Relaxed structures: IrV on amorphous ZrO2

The learned potential PET-MAD made the oxide and the electrode by melting and quenching. DFT then relaxed the atoms toward forces of 0.1 eV/Å.

A periodic stack of oxide and electrode (Ir44O84V43Zr42), relaxed in r2SCAN:
213
Lattice="10.5 0 0 0 10.5 0 0 0 26.2817" pbc="T T T"
Zr 2.131 7.97 0.129
Zr 1.922 2.431 0.192
Zr 9.73 10.481 0.511
Zr 7.443 2.902 0.584
Zr 9.762 5.311 0.567
O 3.27 3.97 0.743
O 0.966 6.43 0.949
O 3.613 6.512 0.969
O 5.675 9.498 0.991
O 3.253 1.088 1.103
O 0.754 3.843 1.382
O 6.233 6.903 1.369
O 5.909 1.546 1.518
O 5.942 4.158 1.622
O 2.947 8.999 1.628
O 0.683 1.181 1.69
O 8.559 1.344 1.691
O 8.515 9.148 1.679
O 8.575 4.025 2.058
Zr 2.283 5.169 2.061
O 9.04 6.468 2.168
Zr 4.557 7.908 2.377
Zr 6.971 10.399 2.512
Zr 2.389 0.268 2.764
Zr 7.213 5.613 2.802
Zr 10.129 2.529 3.007
Zr 5.353 2.786 3.203
O 0.676 9.044 3.311
O 3.595 4.284 3.444
O 2.812 6.796 3.418
Zr 9.34 8.063 3.419
O 5.854 8.984 3.501
O 3.696 1.718 3.642
O 5.405 6.497 3.723
O 0.7 4.076 3.935
O 6.589 1.299 3.974
O 1.265 1.491 4.139
O 3.274 9.552 4.077
O 6.655 4.119 4.169
O 7.832 6.921 4.342
O 8.217 9.573 4.281
O 9.353 1.711 4.731
Zr 1.78 8.04 4.728
O 0.064 6.932 4.832
Zr 2.596 3.042 4.924
Zr 4.128 5.636 5.096
Zr 6.289 7.847 5.259
O 3.97 7.764 5.587
Zr 7.721 0.587 5.664
O 4.533 3.645 5.652
O 2.25 5.261 5.692
Zr 0.095 5.032 5.863
O 1.537 9.719 5.987
O 5.952 9.82 6.001
Zr 0.522 1.012 6.09
O 8.666 4.603 6.103
Zr 3.752 9.979 6.128
O 2.968 1.444 6.285
O 0.936 3.068 6.319
Zr 6.693 3.994 6.324
O 5.874 5.971 6.293
O 6.831 2.057 6.688
O 9.341 0.245 6.948
Ir 3.901 7.875 7.695
Ir 2.127 5.91 7.828
V 6.177 9.479 7.925
V 3.571 1.859 8.039
Ir 8.497 5.01 8.347
V 6.01 6.245 8.299
Ir 1.354 3.284 8.411
Ir 6.107 1.274 8.591
V 8.619 10.14 8.575
V 0.081 6.481 8.894
Ir 7.792 7.775 9.116
Ir 3.631 10.203 9.129
V 1.103 0.233 9.304
Ir 4.601 3.637 9.311
V 9.786 3.233 9.441
V 2.301 8.041 9.441
Ir 10.304 8.736 9.839
Ir 5.211 8.129 9.85
V 6.996 3.687 9.961
V 2.876 5.3 10.034
Ir 8.371 1.485 10.257
V 2.496 1.893 10.31
V 6.747 10.037 10.49
V 8.844 5.93 10.564
Ir 5.413 5.71 10.829
Ir 4.981 1.407 10.878
Ir 1.048 3.889 11.063
Ir 0.823 6.553 11.228
V 1.823 9.432 11.393
Ir 0.28 1.289 11.508
Ir 3.329 7.363 11.675
Ir 7.083 7.835 11.744
V 3.78 3.464 11.799
V 4.623 9.621 11.753
Ir 8.796 9.998 12.021
Ir 9.194 3.379 12.168
Ir 6.696 2.741 12.344
V 7.372 5.261 12.267
V 9.484 7.626 12.531
Ir 2.856 1.034 12.69
Ir 2.538 5.229 12.953
V 10.262 5.274 13.192
V 5.226 7.095 13.222
V 0.783 10.354 13.437
V 1.104 2.762 13.457
Ir 5.181 4.664 13.506
Ir 1.384 7.853 13.508
Ir 5.257 0.943 13.609
V 8.524 1.363 13.601
V 6.73 9.48 13.731
V 3.554 9.146 14.073
Ir 7.723 6.891 14.252
Ir 7.816 4.152 14.459
Ir 9.354 9.124 14.554
Ir 3.369 3.08 14.671
V 3.31 6.549 14.971
Ir 1.264 4.728 15.221
V 2.741 0.748 15.287
V 6.247 2.502 15.275
Ir 0.003 1.021 15.413
V 10.103 6.669 15.36
V 9.735 3.344 15.638
Ir 5.508 7.929 15.628
V 5.829 5.47 15.73
V 1.262 8.863 15.789
V 5.301 0.072 15.909
Ir 7.77 0.51 16.019
V 7.834 8.273 16.405
V 1.739 2.603 16.663
Ir 8.237 5.67 16.664
Ir 3.413 8.99 16.789
Ir 3.501 4.836 16.877
Ir 1.608 6.699 16.994
Ir 4.385 2.288 17.14
Ir 9.784 9.556 17.222
V 1.466 0.292 17.624
Ir 0.268 4.369 17.642
Ir 9.502 1.752 17.814
Ir 6.006 4.269 17.798
V 4.168 6.968 17.936
V 10.061 7.297 18.012
Ir 6.225 9.295 17.951
V 6.768 1.625 18.056
V 3.899 0.272 18.296
V 8.468 3.88 18.34
V 6.59 6.758 18.26
V 8.148 10.234 18.929
O 2.272 0.393 19.388
Zr 1.657 2.435 19.67
O 3.409 7.339 19.67
O 10.008 6.856 19.784
O 6.982 1.166 19.914
O 1.848 4.518 20.145
O 6.745 6.902 20.143
O 4.506 10.225 20.228
O 8.497 4.152 20.258
O 4.795 4.616 20.619
O 0.84 9.118 20.608
O 0.01 2.601 20.734
Zr 10.415 5.016 20.743
Zr 6.126 8.828 20.705
Zr 2.763 9.094 20.702
O 8.256 9.295 20.789
Zr 8.556 2.092 20.937
Zr 6.666 5.007 20.915
Zr 3.201 5.699 20.932
Zr 5.186 1.526 21.165
O 3.22 2.235 21.165
Zr 9.87 8.19 21.46
O 6.7 2.945 21.666
O 1.35 6.621 21.853
O 4.566 7.918 21.901
O 6.258 10.393 22.146
O 9.187 6.304 22.155
O 0.339 4.195 22.601
O 2.717 9.521 22.718
O 8.825 1.299 22.849
O 3.015 4.783 22.762
O 6.472 5.395 22.886
O 1.268 1.528 23.084
O 4.86 2.021 23.086
O 10.145 9.346 23.207
Zr 2.951 2.766 23.264
O 8.385 3.839 23.494
Zr 7.809 10.038 23.486
O 7.635 8.046 23.633
Zr 1.386 5.637 23.67
Zr 6.289 3.399 23.8
Zr 8.206 5.985 23.933
Zr 4.257 8.367 23.889
Zr 10.075 2.833 23.998
Zr 1.281 10.267 24.029
O 4.544 4.1 24.646
O 2.602 7.094 24.572
O 5.734 9.673 24.657
O 1.521 3.63 24.763
O 10.186 5.634 24.807
O 3.209 1.611 25.008
O 5.374 7.078 25.147
O 6.43 1.874 25.294
O 3.184 9.512 25.271
O 0.263 1.197 25.373
O 8.216 10.052 25.498
O 6.903 4.547 25.55
O 9.245 3.313 25.921
O 8.303 6.757 25.898
Zr 4.804 0.601 25.99
Zr 6.919 8.213 26.023
O 0.575 9.17 25.979
Zr 4.977 5.208 26.219

A periodic stack of oxide and electrode (Ir44O84V43Zr42), relaxed in r2SCAN:
213
Lattice="10.5 0 0 0 10.5 0 0 0 26.5781" pbc="T T T"
Zr 6.384 8.281 0.088
Zr 7.553 1.612 0.311
Zr 3.777 10.316 0.373
Zr 3.497 3.179 0.487
O 0.224 5.229 0.545
O 6.822 10.279 0.881
O 7.053 3.593 0.966
O 5.65 6.417 1.061
Zr 9.644 6.742 1.088
O 1.569 2.608 1.187
O 9.445 2.589 1.284
O 4.637 8.709 1.305
O 1.941 10.284 1.462
O 4.391 1.466 1.712
O 2.029 7.408 1.748
O 7.842 8.085 1.666
O 3.615 4.7 1.899
O 10.066 10.383 2.013
Zr 3.935 7.008 2.192
O 8.556 5.459 2.402
O 7.457 1.443 2.555
Zr 8.089 9.826 2.573
Zr 0.656 1.692 2.713
Zr 8.029 3.458 2.767
Zr 1.278 8.822 2.976
O 10.036 7.608 3.064
Zr 5.441 1.139 3.501
O 5.809 3.194 3.718
O 3.306 8.547 3.676
O 9.816 2.842 3.791
O 6.37 9.862 3.767
Zr 3.565 4.318 3.915
O 4.841 6.119 3.904
O 2.139 2.768 3.987
O 1.219 0.168 4.118
Zr 8.698 6.451 4.148
O 2.261 5.641 4.455
O 8.946 9.933 4.618
O 7.952 4.406 4.665
O 3.886 0.695 4.878
O 7.338 7.665 4.984
O 1.17 8.388 5.249
O 10.064 5.765 5.416
O 6.594 1.299 5.476
Zr 3.208 9.332 5.508
Zr 5.489 6.986 5.594
O 4.137 3.353 5.711
Zr 9.85 3.622 5.686
Zr 6.369 3.317 5.787
Zr 7.219 9.865 5.804
Zr 2.51 2.065 5.901
Zr 0.027 10.262 5.934
O 0.269 1.775 6.041
Zr 1.412 6.422 6.114
O 5.235 9.025 6.18
O 3.455 7.16 6.3
O 6.144 5.31 6.412
O 1.244 4.06 6.561
O 2.067 0.098 6.711
O 8.232 3.155 6.831
O 8.796 10.254 7.246
V 5.266 8.802 8.114
V 6.263 5.558 8.234
V 3.6 7.014 8.222
V 0.898 3.577 8.386
V 8.116 3.802 8.544
V 9.516 8.92 8.547
Ir 1.262 7.767 8.633
V 2.128 10.432 8.648
Ir 9.651 6.144 8.702
Ir 7.333 7.848 8.711
V 7.48 0.027 8.917
V 5.462 2.691 8.937
Ir 4.005 4.747 9.001
Ir 4.681 0.382 9.092
Ir 2.849 2.348 9.179
Ir 10.14 1.429 9.327
Ir 1.561 5.351 9.703
Ir 7.618 2.099 10.238
Ir 3.308 8.669 10.227
V 8.101 6.099 10.425
Ir 5.342 6.951 10.407
Ir 9.721 3.964 10.454
Ir 0.711 9.577 10.499
Ir 6.186 4.458 10.557
V 6.092 9.54 10.741
Ir 8.57 8.771 10.83
V 1.116 2.243 10.979
V 0.292 7.037 11.056
V 3.271 0.349 11.31
Ir 5.152 1.964 11.307
V 3.707 4.13 11.429
V 9.21 0.517 11.513
Ir 2.936 6.559 11.754
Ir 1.307 4.406 12.345
V 7.559 4.012 12.414
V 7.27 7.049 12.5
V 4.768 8.396 12.465
Ir 0.945 0.475 12.763
Ir 9.353 5.651 12.777
V 2.124 8.8 12.751
Ir 2.979 2.282 12.947
Ir 9.764 2.828 12.901
Ir 5.165 5.633 12.918
Ir 7.297 1.662 12.993
Ir 9.843 8.579 13.111
Ir 7.205 9.444 13.14
V 4.839 0.308 13.348
V 5.441 3.227 13.729
Ir 1.092 6.713 13.812
V 9.274 0.431 14.075
V 2.898 4.674 14.143
Ir 3.595 7.205 14.377
V 1.079 2.037 14.711
Ir 7.307 5.304 14.697
V 6.03 7.875 14.715
V 0.091 4.312 14.844
V 1.014 9.453 15.017
V 9.454 6.763 15.145
V 6.407 0.688 15.176
V 3.91 2.259 15.308
Ir 3.892 9.849 15.289
Ir 8.727 2.541 15.437
Ir 8.499 8.98 15.511
V 4.847 5.214 15.654
V 1.793 6.473 16.118
Ir 6.236 3.164 16.212
V 9.871 0.243 16.5
Ir 2.347 3.76 16.547
Ir 2.087 0.926 16.677
V 8.244 4.642 16.824
V 7.101 7.19 16.834
Ir 4.294 7.413 16.927
Ir 6.037 9.433 16.996
V 0.057 2.722 17.117
Ir 1.866 8.745 17.169
V 7.459 1.021 17.282
Ir 0.114 5.215 17.329
Ir 4.744 1.164 17.37
V 10.154 7.867 17.41
Ir 5.979 5.366 17.899
V 3.268 5.446 18
Ir 8.278 9.11 18.214
V 3.876 9.571 18.297
V 4.622 3.348 18.409
Ir 0.397 0.638 18.63
Ir 8.497 6.247 18.658
V 2.52 2.237 18.923
O 2.533 5.763 19.639
O 8.115 2.232 20.033
Zr 0.452 5.351 20.09
O 3.77 9.335 20.112
O 1.369 3.411 20.202
O 5.24 3.614 20.176
Zr 7.226 4.168 20.176
O 7.753 8.974 20.209
O 9.831 6.954 20.3
O 9.92 0.226 20.504
O 3.275 1.889 20.593
Zr 10.169 2.332 20.688
Zr 3.017 7.467 20.731
Zr 7.583 0.348 20.799
Zr 3.348 4.149 21.157
O 9.48 4.234 21.274
O 4.401 6.353 21.398
Zr 8.102 7.245 21.407
Zr 3.806 0.268 21.712
O 5.821 0.259 21.695
O 7.044 5.417 21.724
O 1.77 5.726 21.844
O 1.759 8.526 21.947
Zr 0.2 9.922 22.227
O 9.493 8.387 22.456
O 10.271 1.656 22.626
O 6.527 7.923 22.631
O 8.106 0.004 22.734
O 7.522 2.706 22.803
O 2.229 3.439 22.839
O 4.68 4.246 22.838
O 2.061 0.281 22.938
O 4.213 9.108 22.971
Zr 5.489 6.182 23.247
O 4.289 1.566 23.33
O 8.742 6.331 23.324
Zr 8.678 4.355 23.366
Zr 6.171 9.673 23.709
Zr 5.783 2.857 23.917
Zr 1.801 5.285 23.873
O 3.438 6.608 24.005
Zr 2.547 8.436 23.989
Zr 2.329 1.937 24.148
Zr 8.954 1.17 24.204
O 10.491 4.459 24.319
O 6.812 4.728 24.271
O 0.923 7.149 24.291
O 10.319 9.834 24.29
Zr 9.381 7.851 24.502
O 6.792 1.2 24.895
O 7.609 8.852 24.97
O 8.729 2.992 25.25
O 5.764 6.852 25.167
O 0.643 1.575 25.3
O 2.243 3.855 25.501
O 5.082 9.555 25.47
O 2.286 9.53 25.644
O 3.434 1.501 25.838
O 5.093 3.656 25.806
O 9.029 0.493 26.17
O 8.272 6.394 26.168
Zr 0.112 3.453 26.292
Zr 6.541 5.198 26.316
O 10.198 8.333 26.484
Zr 0.422 10.21 26.472

A periodic stack of oxide and electrode (Ir44O84V43Zr42), relaxed in r2SCAN:
213
Lattice="10.5 0 0 0 10.5 0 0 0 26.5923" pbc="T T T"
O 4.244 3.167 0.007
Zr 3.636 8.527 0.004
Zr 8.261 2.297 0.138
Zr 6.681 6.235 0.179
O 0.91 0.816 0.347
Zr 2.394 2.21 0.639
O 4.72 6.7 0.584
O 6.31 1.621 0.77
O 8.745 0.462 0.928
O 6.874 4.325 1.054
O 6.898 8.769 1.225
O 2.403 7.17 1.257
O 8.395 6.53 1.41
O 2.166 4.034 1.493
O 3.977 1.304 1.821
Zr 5.298 3.378 1.823
O 9.702 8.831 1.801
Zr 5.778 10.399 1.848
O 8.791 2.651 2.138
Zr 9.177 4.737 2.127
Zr 10.387 0.418 2.155
O 4.197 9.092 2.239
O 0.438 5.668 2.417
O 1.477 1.79 2.608
O 4.261 4.899 2.699
O 1.445 9.668 2.72
Zr 4.209 6.91 2.818
Zr 0.848 7.611 2.822
O 6.312 6.778 2.982
Zr 7.926 8.049 2.962
Zr 2.934 0.432 3.434
O 6.184 2.47 3.384
O 7.094 9.975 3.384
Zr 1.722 3.842 3.548
O 10.296 3.627 3.827
O 7.938 4.672 3.903
O 9.675 0.842 4.009
O 2.452 7.3 4.002
O 9.688 7.562 4.123
O 3.319 2.517 4.182
Zr 8.479 2.584 4.276
O 4.665 0.179 4.665
O 4.715 6.685 4.891
Zr 6.614 5.845 5.018
O 7.297 7.972 5.022
O 1.991 0.19 5.228
Zr 5.093 2.446 5.18
O 2.139 4.862 5.222
Zr 6.705 10.051 5.405
O 7.021 1.543 5.53
O 5.713 4.22 5.772
Zr 0.014 0.391 5.918
Zr 3.107 6.362 5.976
O 9.572 2.368 6.135
O 8.63 9.904 6.082
Zr 9.061 7.906 6.232
O 0.385 8.814 6.321
Zr 3.526 10.22 6.63
O 7.883 6.14 6.652
O 5.471 9.311 6.86
O 4.351 1.609 6.966
O 2.777 8.192 6.969
V 10.153 2.714 7.83
V 1.177 8.938 7.998
Ir 4.888 5.576 8.165
Ir 1.28 0.987 8.293
Ir 2.884 3.364 8.445
V 7.16 6.484 8.356
V 5.952 8.711 8.607
V 6.623 3.692 8.682
Ir 7.2 1.359 8.823
V 4.775 1.46 8.812
V 3.504 7.754 8.807
Ir 0.51 4.603 9.017
Ir 8.762 8.241 9.061
V 9.678 0.317 9.43
Ir 3.327 10.072 9.431
Ir 0.811 7.336 9.526
Ir 2.817 5.626 9.826
Ir 9.043 3.009 10.038
V 4.574 3.713 10.087
V 9.291 5.872 10.11
V 1.194 2.634 10.238
V 5.173 6.577 10.528
Ir 7.064 4.848 10.681
Ir 7.617 10.021 10.785
Ir 1.287 0.025 10.896
V 5.19 9.547 10.892
V 6.668 1.945 11.038
V 7.183 7.554 11.003
V 10.043 8.656 11.192
Ir 3.935 1.468 11.329
V 2.646 7.954 11.378
V 9.434 1.169 11.716
Ir 0.96 5.976 11.85
Ir 2.623 3.786 11.977
Ir 10.413 3.498 12.374
V 3.682 5.922 12.424
Ir 8.784 6.296 12.491
Ir 5.328 3.999 12.551
V 7.93 3.542 12.718
V 1.472 1.698 12.834
Ir 5.038 8.075 12.945
V 8.089 8.774 12.982
V 2.687 9.748 13.055
V 5.215 0.359 13.168
Ir 7.578 0.808 13.338
Ir 0.159 9.898 13.299
V 6.49 6.036 13.394
V 0.321 7.467 13.652
Ir 3.695 2.248 13.897
V 1.557 4.551 14.229
Ir 2.835 7.099 14.286
V 9.672 1.922 14.391
Ir 9.379 4.636 14.598
Ir 6.46 2.875 14.826
V 4.38 4.592 14.84
Ir 6.652 9.188 14.937
Ir 8.693 7.243 15.005
Ir 1.7 0.757 15.113
Ir 3.992 9.615 15.141
V 9.179 9.7 15.182
V 5.001 7.341 15.584
Ir 6.85 5.395 15.766
Ir 0.727 6.375 15.861
V 1.616 8.827 15.947
V 4.99 1.294 16.022
Ir 0.425 3.109 16.049
Ir 7.733 0.866 16.238
Ir 2.991 2.932 16.355
V 8.343 3.222 16.406
Ir 3.284 5.856 16.697
V 0.033 0.698 16.949
V 5.291 3.905 17.029
Ir 7.215 7.782 17.136
V 9.008 5.923 17.241
V 2.976 0.443 17.325
Ir 9.996 8.383 17.258
Ir 5.613 9.897 17.609
Ir 3.228 8.46 17.714
V 5.579 6.25 17.958
V 8.281 9.831 18.003
Ir 0.438 4.653 18.121
Ir 7.479 4.251 18.288
Ir 1.402 2.025 18.399
V 1.376 6.902 18.407
Ir 4.301 2.138 18.48
V 2.792 4.364 18.512
V 1.088 9.803 18.629
Zr 6.629 1.204 19.514
O 8.348 10.487 19.7
O 7.849 2.893 19.758
O 5.617 6.365 19.822
Zr 5.778 8.456 20.151
O 3.088 4.771 20.33
O 1.377 7.006 20.267
O 5.145 2.411 20.441
Zr 5.109 4.509 20.502
O 0.655 9.923 20.489
O 7.761 8.049 20.791
O 0.369 3.003 20.947
O 5.828 10.381 20.939
Zr 1.045 5.009 20.978
O 9.538 5.247 21.252
Zr 9.178 9.568 21.357
Zr 8.834 3.257 21.461
O 4.147 7.978 21.469
Zr 2.174 8.621 21.451
O 3.05 0.009 21.557
Zr 1.268 1.254 21.682
O 7.111 4.77 21.775
O 2.95 2.474 22.021
O 9.502 1.099 22.065
Zr 4.631 1.174 22.103
Zr 8.253 6.577 22.187
O 9.984 7.872 22.195
O 7 2.134 22.357
O 4.683 4.866 22.516
O 6.334 7.286 22.934
O 2.212 7.267 23.019
O 7.925 9.69 22.971
O 1.224 4.574 23.081
O 1.061 9.73 23.07
Zr 4.223 6.697 23.265
O 8.783 3.606 23.538
O 1.162 1.869 23.624
Zr 6.429 3.921 23.592
O 5.278 0.164 23.792
Zr 8.163 1.113 23.756
O 4.733 2.668 23.827
Zr 2.725 3.372 23.884
O 9.398 6.26 23.979
Zr 0.48 7.725 24.12
Zr 6.368 8.919 24.222
Zr 10.244 4.514 24.729
O 3.417 5.322 24.767
O 4.583 7.973 24.797
Zr 1.031 0.307 24.938
O 6.965 2.426 25.038
O 6.485 5.258 25.023
O 9.545 1.536 25.181
O 10.041 9.175 25.194
O 2.959 1.308 25.362
O 7.389 10.375 25.362
O 7.445 7.742 25.528
O 2.078 8.974 25.501
Zr 5.116 1.423 25.551
O 0.885 6.208 25.566
O 1.546 3.641 25.656
Zr 2.475 5.42 26.546
O 4.917 10.068 26.481
O 9.367 4.106 26.577
Zr 8.568 9.14 26.578

A periodic stack of oxide and electrode (Ir44O84V43Zr42), relaxed in r2SCAN:
213
Lattice="10.5 0 0 0 10.5 0 0 0 26.4978" pbc="T T T"
O 2.255 0.217 0.301
O 4.019 2.442 0.294
O 4.732 9.262 0.47
Zr 9.498 3.964 0.6
O 0.964 2.973 0.738
O 8.029 2.393 0.757
Zr 6.208 5.726 0.784
O 9.602 8.154 1.037
Zr 5.946 2.427 1.182
O 7.05 7.664 1.271
O 2.114 8.067 1.28
O 10.44 0.395 1.4
O 10.427 5.561 1.401
O 4.507 6.439 1.601
O 7.505 10.195 1.552
O 2.676 4.502 1.836
O 7.968 5.162 1.876
O 4.963 0.906 2.14
Zr 1.622 9.856 2.099
O 5.67 4.191 2.231
Zr 1.576 6.307 2.18
Zr 5.737 9.312 2.337
Zr 8.811 1.093 2.415
Zr 8.891 6.982 2.473
O 9.704 3.03 2.635
Zr 1.329 3.083 2.88
O 3.599 9.583 3.135
O 1.9 1.113 3.21
O 7.099 2.104 3.221
Zr 4.092 5.034 3.483
O 0.158 7.07 3.502
Zr 7.409 4.128 3.642
O 3.001 6.841 3.651
O 3.463 3.028 3.765
O 1.339 4.844 3.834
O 5.639 7.84 3.799
Zr 4.041 1.108 4.043
O 8.442 8.33 4.072
O 0.957 9.328 4.054
O 6.135 10.287 4.247
O 9.16 0.793 4.364
O 8.445 5.621 4.439
O 5.75 4.657 4.655
Zr 3.217 8.432 4.838
O 0.875 2.6 5.082
Zr 0.867 0.558 5.212
Zr 7.289 1.3 5.28
Zr 10.16 7.847 5.313
Zr 6.696 8.488 5.358
O 2.853 0.108 5.458
O 5.297 2.021 5.528
O 3.499 5.1 5.508
O 7.923 3.247 5.58
Zr 1.545 4.407 5.807
O 1.729 7.666 6.098
O 10.406 5.746 6.236
O 4.699 8.464 6.246
O 8.241 7.328 6.428
O 10.223 9.755 6.379
Zr 4.832 3.822 6.453
Zr 8.378 5.077 6.494
O 7.311 10.178 6.531
O 2.845 3.297 7.012
O 6.387 5.147 7.066
V 1.974 7.298 7.92
V 4.088 8.44 8.076
V 0.21 5.695 8.156
V 9.926 10.003 8.201
V 8.336 7.679 8.279
V 7.098 10.21 8.389
V 2.453 4.186 8.586
V 6.199 5.632 8.819
Ir 5.852 1.57 9.124
Ir 1.804 9.741 9.082
Ir 3.104 1.595 9.249
V 0.468 1.539 9.294
Ir 9.817 3.76 9.268
Ir 3.833 6.352 9.313
Ir 10.406 7.935 9.44
Ir 6.245 8.043 9.365
V 7.448 3.427 9.54
Ir 4.644 3.82 9.611
V 8.495 1.099 9.89
V 8.466 6.033 9.878
Ir 4.263 9.896 9.956
Ir 1.381 5.839 10.3
V 2.439 8.048 10.809
V 8.264 8.892 10.785
Ir 2.083 3.336 10.855
Ir 10.327 10.121 11.166
Ir 6.429 10.426 11.177
V 2.175 0.598 11.334
Ir 6.472 4.963 11.327
V 4.338 1.892 11.483
V 10.353 2.379 11.639
Ir 5.044 7.303 11.553
Ir 6.84 2.433 11.77
V 10.318 7.184 11.846
Ir 9.154 4.544 11.917
V 3.766 5.05 11.855
Ir 7.777 6.983 12.355
V 4.149 9.435 12.392
V 8.444 0.542 12.654
Ir 1.234 5.15 12.815
Ir 1.477 8.989 12.937
V 6.668 9.051 13.142
V 2.356 2.719 13.257
Ir 5.011 3.644 13.4
V 0.414 0.688 13.474
Ir 3.276 7.125 13.588
V 5.552 0.97 13.676
V 8.074 3.03 13.733
V 5.612 6.166 13.794
V 9.296 8.683 13.778
Ir 3.048 0.469 13.946
V 9.253 5.763 14.014
Ir 0.093 3.195 14.203
V 0.847 7.045 14.553
V 2.858 5.002 14.708
Ir 4.936 9.083 14.971
Ir 9.102 0.959 15.127
Ir 7.247 7.578 15.066
Ir 3.737 2.521 15.444
V 2.416 8.934 15.359
Ir 6.551 2.306 15.53
Ir 7.749 4.797 15.614
Ir 0.109 9.384 15.748
V 7.027 10.288 15.694
V 1.367 1.804 15.884
Ir 5.157 4.662 15.87
Ir 10.468 4.865 16.287
Ir 4.027 7.032 16.26
V 9.375 7.089 16.345
V 4.287 0.406 16.582
V 9.007 2.853 16.634
Ir 1.456 6.908 16.917
Ir 2.572 4.39 17.071
Ir 6.522 6.426 17.403
Ir 8.015 8.937 17.449
Ir 2.015 0.148 17.726
V 5.559 8.74 17.699
Ir 9.807 0.447 17.77
Ir 6.455 0.839 17.926
Ir 0.739 2.797 17.991
Ir 6.34 3.616 18.002
V 8.57 5.343 18.041
V 4.079 2.444 18.087
V 3.02 8.594 18.122
V 4.407 5.297 18.217
V 0.207 8.643 18.158
Ir 8.589 2.434 18.864
O 4.572 8.839 19.383
O 2.335 7.726 19.691
O 8.492 5.642 19.845
O 3.583 2.2 19.945
O 9.982 8.398 19.852
O 4.144 5.347 20.125
Zr 8.424 9.771 20.056
Zr 0.864 0.999 20.206
O 0.944 5.292 20.166
Zr 4.302 0.229 20.331
Zr 2.5 3.977 20.345
Zr 6.493 5.087 20.381
O 7.918 3.358 20.753
Zr 9.743 4.357 20.918
Zr 4.103 7.346 20.913
O 6.138 7.003 20.974
Zr 0.721 7.269 21.011
O 9.725 0.323 21.215
O 2.454 0.065 21.293
O 5.869 0.85 21.329
O 0.884 2.765 21.326
O 5.798 4.045 22.019
O 9.86 6.197 22.028
O 7.925 8.942 21.99
Zr 6.961 2.279 22.11
O 4.519 8.988 22.109
O 2.424 7.255 22.191
O 2.374 4.458 22.402
O 0.498 8.775 22.432
O 9.49 3.853 22.895
O 4.684 6.413 23.033
Zr 6.36 7.977 22.991
Zr 2.447 9.449 23.141
O 8.179 0.986 23.262
Zr 9.438 9.748 23.334
Zr 0.895 3.383 23.4
O 7.306 6.165 23.481
Zr 2.79 6.013 23.866
O 6.799 2.999 24.003
O 0.788 0.14 24.068
Zr 5.768 4.816 24.113
Zr 9.31 6.025 24.055
O 3.64 0.209 24.175
O 0.806 5.194 24.331
O 3.833 4.351 24.555
O 2.882 8.032 24.632
O 9.341 7.985 24.581
O 6.878 8.884 24.685
O 1.874 2.463 24.917
Zr 7.875 1.746 25.137
O 9.759 2.645 25.34
O 9.117 0.036 25.524
O 5.355 6.532 25.583
O 8.632 5.217 25.756
Zr 0.573 1.075 25.902
Zr 4.159 0.501 25.991
O 6.131 1.116 25.996
O 2.547 5.885 26.121
O 6.092 4.063 26.172
Zr 2.706 3.834 26.287
Zr 8.158 8.859 26.354
Zr 3.746 7.517 26.468
